Relaxed surfaces of Ru4B3 (P63mc)

Miller indices refer to the conventional cell with roughly a = 5.7 Å, c = 26.9 Å. A slab's termination, or an adsorbate's site, needn't be the most stable one. Unless it was free, the lattice is the bulk crystal's, which may come from another functional.

A (0001) slab with N added as an adsorbate (B30NRu40), relaxed in r2SCAN with the first 59 atoms held:
71
Lattice="5.6519 0 0 -2.8259 4.8947 0 0 0 39.2586" pbc="T T F"
Ru 1.413 0.816 6.011
Ru 4.239 0.816 6.011
Ru 0 3.263 6.011
Ru 2.826 3.263 6.011
B 0 1.632 7.298
B 2.826 1.632 7.299
B -1.412 4.079 7.298
B 1.412 4.079 7.298
Ru 1.412 0.815 8.809
Ru 4.24 0.815 8.809
Ru 0 3.263 8.81
Ru 2.826 3.264 8.809
B 0 1.632 10.229
B 2.826 1.632 10.217
B -1.412 4.078 10.229
B 1.412 4.078 10.229
Ru 1.418 0.819 11.654
Ru 4.234 0.819 11.654
Ru 0 3.263 11.661
Ru 2.826 3.257 11.654
B 0 1.601 13.111
B 2.826 1.632 13.141
B -1.44 4.094 13.111
B 1.44 4.094 13.111
Ru 1.418 0.819 14.517
Ru 4.234 0.819 14.517
Ru 0 3.263 14.509
Ru 2.826 3.257 14.517
B 0 1.613 15.956
B -1.429 4.088 15.956
B 1.429 4.088 15.956
Ru 1.45 0.837 17.333
Ru 4.202 0.837 17.333
Ru 2.826 3.22 17.333
Ru 0 3.263 17.308
Ru 0 1.621 19.426
Ru 2.826 1.632 19.439
Ru -1.422 4.084 19.426
Ru 1.422 4.084 19.426
B 1.407 0.812 20.807
B 4.245 0.812 20.807
B 0 3.263 20.773
B 2.826 3.27 20.807
Ru 0 1.632 22.262
Ru 2.826 1.632 22.264
Ru -1.413 4.079 22.262
Ru 1.413 4.079 22.262
B 1.414 0.816 23.695
B 4.238 0.816 23.695
B 0 3.263 23.683
B 2.826 3.262 23.695
Ru 0 1.638 25.12
Ru 2.826 1.632 25.127
Ru -1.408 4.076 25.12
Ru 1.408 4.076 25.12
B 1.386 0.8 26.577
B 4.266 0.8 26.577
B 0 3.263 26.607
B 2.826 3.294 26.577
Ru 0 1.639 27.969
Ru 2.826 1.632 27.957
Ru -1.407 4.075 27.969
Ru 1.407 4.075 27.969
B 1.442 0.833 29.444
B 4.21 0.833 29.444
B 2.826 3.231 29.444
Ru 2.826 1.632 30.744
Ru 0 1.567 30.755
Ru -1.47 4.112 30.755
Ru 1.47 4.112 30.755
N 0 3.263 31.682

A (0001) slab with O added as an adsorbate (B30ORu40), relaxed in r2SCAN with the first 59 atoms held:
71
Lattice="5.6519 0 0 -2.8259 4.8947 0 0 0 39.2586" pbc="T T F"
Ru 1.413 0.816 6.011
Ru 4.239 0.816 6.011
Ru 0 3.263 6.011
Ru 2.826 3.263 6.011
B 0 1.632 7.298
B 2.826 1.632 7.299
B -1.412 4.079 7.298
B 1.412 4.079 7.298
Ru 1.412 0.815 8.809
Ru 4.24 0.815 8.809
Ru 0 3.263 8.81
Ru 2.826 3.264 8.809
B 0 1.632 10.229
B 2.826 1.632 10.217
B -1.412 4.078 10.229
B 1.412 4.078 10.229
Ru 1.418 0.819 11.654
Ru 4.234 0.819 11.654
Ru 0 3.263 11.661
Ru 2.826 3.257 11.654
B 0 1.601 13.111
B 2.826 1.632 13.141
B -1.44 4.094 13.111
B 1.44 4.094 13.111
Ru 1.418 0.819 14.517
Ru 4.234 0.819 14.517
Ru 0 3.263 14.509
Ru 2.826 3.257 14.517
B 0 1.613 15.956
B -1.429 4.088 15.956
B 1.429 4.088 15.956
Ru 1.45 0.837 17.333
Ru 4.202 0.837 17.333
Ru 2.826 3.22 17.333
Ru 0 3.263 17.308
Ru 0 1.621 19.426
Ru 2.826 1.632 19.439
Ru -1.422 4.084 19.426
Ru 1.422 4.084 19.426
B 1.407 0.812 20.807
B 4.245 0.812 20.807
B 0 3.263 20.773
B 2.826 3.27 20.807
Ru 0 1.632 22.262
Ru 2.826 1.632 22.264
Ru -1.413 4.079 22.262
Ru 1.413 4.079 22.262
B 1.414 0.816 23.695
B 4.238 0.816 23.695
B 0 3.263 23.683
B 2.826 3.262 23.695
Ru 0 1.638 25.12
Ru 2.826 1.632 25.127
Ru -1.408 4.076 25.12
Ru 1.408 4.076 25.12
B 1.386 0.8 26.577
B 4.266 0.8 26.577
B 0 3.263 26.607
B 2.826 3.294 26.577
Ru 0 1.642 27.972
Ru 2.826 1.632 27.958
Ru -1.404 4.073 27.972
Ru 1.404 4.073 27.972
B 1.437 0.829 29.449
B 4.215 0.829 29.449
B 2.826 3.236 29.449
Ru 2.826 1.631 30.738
Ru 0 1.533 30.763
Ru -1.498 4.128 30.763
Ru 1.498 4.128 30.763
O 0 3.263 31.772
